Relaxed point defects in Ag2Zn2W2O9 (P-3c1)

Each is one defect in a periodic cell, named by the atoms that it adds and removes. Nearby atoms may have rearranged, and its site needn't be the most stable one. Unless it was free, the lattice is the bulk crystal's, which may come from another functional.

W in place of one Zn atom (Ag16O72W17Zn15, charge +3, atomic moments summing to 1 μB), loosely relaxed in r2SCAN:
120
Lattice="10.4858 0 0 5.2429 9.081 0 0 0 15.5842" pbc="T T T"
Ag 5.176 3.018 0.193
Ag 10.489 3.026 0.236
Ag 7.912 7.515 0.19
Ag 13.136 7.635 0.193
O 3.614 0.169 1.529
O 6.207 1.324 1.526
O 11.153 7.583 1.527
O 1.014 1.288 1.62
O 8.475 3.019 1.609
O 6.208 4.729 1.621
O 11.484 4.771 1.615
O 3.613 5.878 1.622
O 5.906 7.553 1.612
O 8.887 0.179 1.728
O 3.265 3.067 1.729
O 8.82 5.836 1.731
W 10.487 9.079 2.269
W 7.81 4.496 2.366
W 13.097 4.609 2.369
W 5.306 9.051 2.367
Zn 2.645 1.493 2.949
Zn 7.835 1.504 2.952
Zn 5.243 6.053 3.024
Zn 10.494 6.083 2.954
O 6.707 0.057 3.82
O 4.456 1.245 3.819
O 9.802 7.781 3.82
O 9.811 1.435 3.917
O 12.2 3.243 3.922
O 7.095 3.302 3.928
O 9.436 4.403 3.92
O 12.419 5.829 3.931
O 6.695 9.025 3.932
O 4.074 4.535 3.967
O 7.134 5.805 3.964
O 4.511 7.814 3.962
Zn 5.198 2.93 4.626
Zn 7.972 7.574 4.623
Zn 13.044 7.656 4.628
W 10.483 3.022 4.86
W 5.24 0 5.371
W 2.703 4.607 5.46
W 7.763 4.579 5.455
W 5.261 8.966 5.458
O 5.86 1.527 6.095
O 11.133 1.559 6.059
O 3.556 3.2 6.148
O 8.898 3.194 6.061
O 11.423 4.315 6.061
O 8.554 6.022 6.143
O 11.494 7.781 6.096
O 8.85 8.854 6.095
O 14.095 8.933 6.135
O 6.288 4.357 6.38
O 13.737 5.993 6.388
O 6.179 7.793 6.386
Ag 2.643 1.523 7.569
Ag 7.856 1.479 7.566
Ag 10.467 6.067 7.569
Ag 5.234 6.042 7.703
Ag 5.251 2.964 8.116
Ag 7.917 7.607 8.11
Ag 13.045 7.6 8.121
Ag 10.481 3.033 8.293
O 1.594 0.208 9.363
O 6.867 0.211 9.398
O 4.26 1.302 9.383
O 9.472 1.29 9.422
O 2.011 3.011 9.431
O 7.256 3.061 9.351
O 4.26 4.71 9.434
O 9.499 4.782 9.444
O 12.137 5.814 9.358
O 6.904 5.872 9.415
O 4.575 7.577 9.426
O 9.857 7.58 9.373
W 5.24 -0.001 10.145
W 2.628 4.543 10.168
W 7.855 4.546 10.164
W 5.244 9.072 10.164
Zn 7.878 1.51 10.948
Zn 2.613 1.529 10.951
Zn 10.476 6.038 10.954
Zn 5.239 6.056 10.97
O 3.771 0.013 11.664
O 5.987 1.271 11.674
O 11.213 1.276 11.688
O 3.372 3.262 11.718
O 8.606 3.263 11.685
O 6.398 4.544 11.677
O 11.639 4.532 11.689
O 8.589 5.823 11.72
O 13.839 5.812 11.689
O 5.982 7.803 11.682
O 11.213 7.791 11.665
O 14.256 9.069 11.714
Zn 5.257 3.02 12.439
Zn 7.865 7.585 12.442
Zn 13.091 7.559 12.439
Zn 10.483 3.025 12.455
W 5.243 0.001 13.2
W 2.622 4.532 13.231
W 7.869 4.547 13.227
W 15.719 9.08 13.227
O 6.859 3.231 13.933
O 9.507 7.766 13.943
O 6.872 8.863 13.945
O 4.594 1.491 13.967
O 9.86 1.498 14.008
O 12.113 3.243 13.998
O 4.233 4.341 14.007
O 9.478 4.321 14.001
O 7.224 6.026 14.017
O 12.474 6.052 13.957
O 14.751 7.776 14
O 12.108 8.884 13.952
Ag 2.61 1.499 15.226
Ag 7.85 1.526 15.22
Ag 5.237 6.052 15.244
Ag 10.492 6.057 15.224
